Relaxed surfaces of Zn6IBiO12 (R-3)

Miller indices refer to the conventional cell with roughly a = 8.7 Å, c = 10.5 Å. A slab's termination, or an adsorbate's site, needn't be the most stable one. Unless it was free, the lattice is the bulk crystal's, which may come from another functional.

A (01-12) slab (3 Bi, 3 I, 36 O and 18 Zn atoms), relaxed in r2SCAN+rVV10:
60
Lattice="6.1159 0 0 0 8.8448 0 0 0 26.2383" pbc="T T F"
O 3.161 3.119 7.349
O 5.671 7.587 7.386
O 5.278 1.4 7.555
Zn 4.045 6.688 7.709
O 2.218 6.261 7.938
Zn 5.067 3.289 7.953
Zn 2.869 1.427 8.277
I 5.603 0.024 8.729
O 1.333 0.283 8.755
Bi 2.436 4.402 8.843
O 3.739 8.554 8.805
O 4.469 5.061 8.856
O 0.535 3.606 8.965
Zn 2 7.418 9.689
O 2.828 2.615 9.97
O 5.922 7.482 10.054
Zn 5.85 5.331 10.213
O 5.432 1.124 10.282
O 1.737 5.474 10.541
Zn 0.882 2.311 10.591
O 2.891 7.817 11.403
Zn 3.865 2.186 11.549
O 5.548 3.434 11.547
Zn 4.981 8.048 11.783
O 4.896 5.889 11.986
O 1.761 1.852 12.287
Zn 2.636 5.823 12.266
O 3.462 3.972 12.948
O 4.202 0.776 12.962
Bi 2.219 0 13.119
I 5.277 4.422 13.119
O 0.975 4.873 13.29
O 0.236 8.069 13.276
Zn 1.802 3.021 13.972
O 2.676 6.993 13.951
O 5.657 2.956 14.253
Zn 5.572 0.796 14.455
O 5.005 5.41 14.691
Zn 0.573 6.658 14.689
O 1.546 1.028 14.836
Zn 3.555 6.533 15.647
O 2.7 3.371 15.697
Zn 4.703 3.514 16.026
O 5.121 7.721 15.957
O 4.631 1.363 16.184
O 1.609 6.23 16.268
Zn 2.437 1.427 16.55
O 3.902 5.239 17.273
O 0.698 0.29 17.433
O 6.085 3.784 17.382
Bi 2.001 4.443 17.395
O 3.104 8.562 17.483
I 4.95 8.82 17.509
Zn 1.568 7.418 17.961
O 2.22 2.584 18.3
Zn 5.486 5.556 18.285
Zn 0.392 2.157 18.529
O 5.275 7.445 18.683
O 4.882 1.258 18.852
O 1.276 5.725 18.889

A (12-32) slab (5 Bi, 5 I, 60 O and 30 Zn atoms), relaxed in r2SCAN+rVV10 with the first 38 atoms held:
100
Lattice="8.449 0 0 -0.405 10.7457 0 0 0 28.0222" pbc="T T F"
Zn 4.902 2.34 11.524
O 0.705 3.809 11.598
O 0.368 9.476 11.914
O 3.428 0.934 11.965
O 6.13 8.947 11.953
O 6.547 3.229 12.151
O 2.945 6.1 12.253
Zn 4.281 9.938 12.284
Zn 2.383 4.081 12.598
Zn 8.265 2.327 12.912
Zn 5.963 7.215 13.227
O 7.704 0.308 13.258
O 4.101 3.179 13.36
O 7.221 5.474 13.546
O 1.426 7.677 13.597
O 4.114 8.206 13.558
O 1.494 2.599 13.913
Bi 3.212 1.384 14.011
Zn 5.746 4.068 13.987
I 3.009 6.757 14.011
Zn 0.273 9.446 14.035
O 4.93 0.169 14.109
O 4.593 5.836 14.425
O 1.905 5.307 14.465
O 7.247 8.04 14.476
O 1.918 10.334 14.662
O 7.169 2.46 14.764
Zn 0.056 6.298 14.795
Zn 6.608 0.441 15.11
Zn 3.636 9.432 15.424
Zn 1.738 3.575 15.738
O 3.074 7.414 15.769
O 7.92 10.285 15.871
O 2.996 1.834 16.058
O 5.65 4.037 16.108
O -0.111 4.566 16.069
O 5.313 9.704 16.425
Zn 1.522 0.428 16.499
O 3.463 2.424 7.274
Zn 3.275 0.657 7.883
O 4.478 10.283 8.134
O 7.356 1.984 8.386
O 1.818 4.279 8.364
O 4.619 4.611 8.4
Zn 6.227 3.487 8.539
O 1.854 10.016 8.734
Zn 6.372 0.475 8.88
I 3.32 3.333 8.898
Bi 3.445 8.715 9.088
O 5.071 7.496 9.186
Zn 0.936 5.693 9.311
O 7.652 4.54 9.446
O 2.147 1.966 9.498
O 4.769 2.262 9.545
Zn 0.292 2.649 9.543
O 2.419 6.944 9.517
O 7.233 9.717 9.739
Zn 4.181 5.936 10.2
Zn 6.67 7.78 10.24
O 3.368 4.146 10.621
Zn 2.145 0.19 10.666
O -0.036 6.794 10.729
O 0.285 1.112 11.032
O 6.048 0.548 11.081
O 2.999 9.132 11.056
O 5.776 6.225 11.395
Bi 7.462 4.992 11.509
Zn 1.558 7.735 11.48
I 7.237 10.404 11.488
I 7.231 3.11 16.534
Zn 4.461 5.778 16.542
Bi 7.006 8.521 16.513
O 0.242 7.289 16.627
O 0.376 2.22 16.941
O 6.139 1.656 16.99
O 3.02 4.381 16.967
O 6.055 6.719 17.293
Zn 4.279 2.578 17.357
O 2.65 9.367 17.401
Zn 7.798 5.733 17.783
Zn 1.838 7.578 17.822
O 7.234 3.796 18.283
Zn 6.132 0.119 18.479
O 1.655 0.505 18.477
O 4.277 0.801 18.524
O 3.6 6.569 18.506
O 6.816 8.973 18.576
Zn 5.083 7.82 18.711
O 0.948 6.017 18.836
Bi 2.573 4.798 18.934
Zn 0.052 2.293 19.142
I 2.699 10.18 19.124
O 4.164 3.497 19.288
Zn -0.208 10.026 19.483
O 7.517 0.784 19.636
O 1.4 8.902 19.623
O 4.2 9.235 19.658
O 1.541 3.231 19.888
Zn 3.149 2.11 20.139
O 2.961 0.344 20.748

A (01-12) slab (5 Bi, 5 I, 60 O and 30 Zn atoms), relaxed in r2SCAN+rVV10 with the first 38 atoms held:
100
Lattice="6.1159 0 0 0 8.8448 0 0 0 34.6688" pbc="T T F"
O 0.269 8.053 13.206
O 0.973 4.88 13.304
Zn 1.796 3.022 13.922
O 2.642 6.998 14.038
O 5.652 2.972 14.251
Zn 5.577 0.823 14.413
O 4.99 5.415 14.687
Zn 0.606 6.645 14.706
O 1.497 1.055 14.793
O 2.661 3.367 15.661
Zn 3.552 6.622 15.748
O 5.283 7.852 15.766
Zn 4.697 3.6 16.04
O 4.621 1.451 16.203
O 1.515 6.27 16.415
Zn 2.362 1.4 16.532
O 3.185 8.387 17.149
O 3.889 5.214 17.248
I 4.997 0 17.334
Bi 1.939 4.422 17.334
O 6.105 3.631 17.421
O 0.693 0.458 17.52
Zn 1.516 7.445 18.137
O 2.362 2.575 18.254
O 5.373 7.394 18.466
Zn 5.297 5.245 18.628
O 4.711 0.993 18.902
Zn 0.326 2.223 18.921
O 1.217 5.478 19.008
O 2.381 7.789 19.876
Zn 3.272 2.2 19.963
O 5.003 3.429 19.982
Zn 4.417 8.022 20.256
O 4.341 5.873 20.418
O 1.236 1.847 20.631
Zn 2.082 5.822 20.747
O 2.905 3.965 21.364
O 3.609 0.792 21.463
O 3.154 3.126 7.333
O 5.658 7.594 7.371
O 5.231 1.394 7.579
Zn 4.04 6.682 7.709
Zn 5.06 3.295 7.948
O 2.211 6.257 7.942
Zn 2.891 1.418 8.265
I 5.6 0.01 8.733
O 1.328 0.291 8.749
Bi 2.433 4.394 8.839
O 3.735 8.53 8.831
O 4.469 5.058 8.852
O 0.534 3.582 8.962
Zn 2.001 7.41 9.7
O 2.847 2.608 9.95
O 5.943 7.458 10.035
Zn 5.851 5.308 10.214
O 5.435 1.092 10.304
O 1.736 5.455 10.543
Zn 0.886 2.294 10.575
O 2.904 7.768 11.432
Zn 3.869 2.186 11.543
O 5.557 3.432 11.552
Zn 4.997 8.041 11.768
O 4.897 5.887 11.981
O 1.787 1.84 12.254
Zn 2.622 5.82 12.287
O 3.456 3.978 12.932
O 4.199 0.768 12.966
I 5.27 4.431 13.12
Bi 2.219 8.834 13.118
I 4.724 4.414 21.549
Bi 1.658 0.011 21.551
O 0.422 4.867 21.737
O 5.794 8.077 21.702
Zn 1.256 3.025 22.381
O 2.09 7.005 22.414
O 5.097 2.958 22.688
Zn 4.997 0.804 22.901
O 4.437 5.413 23.117
Zn 0.009 6.659 23.126
O 0.974 1.077 23.237
O 2.142 3.39 24.126
Zn 2.991 6.551 24.093
O 4.559 7.753 24.365
Zn 4.143 3.537 24.455
O 4.051 1.386 24.634
O 1.03 6.237 24.719
Zn 1.877 1.435 24.968
O 3.343 5.263 25.707
O 0.143 0.315 25.838
O 5.524 3.787 25.817
Bi 1.445 4.451 25.83
O 2.55 8.554 25.919
I 4.394 8.835 25.936
Zn 0.987 7.426 26.404
O 1.667 2.588 26.727
Zn 4.933 5.55 26.721
Zn 5.954 2.163 26.959
O 4.762 7.451 27.09
O 4.335 1.251 27.298
O 0.724 5.718 27.336
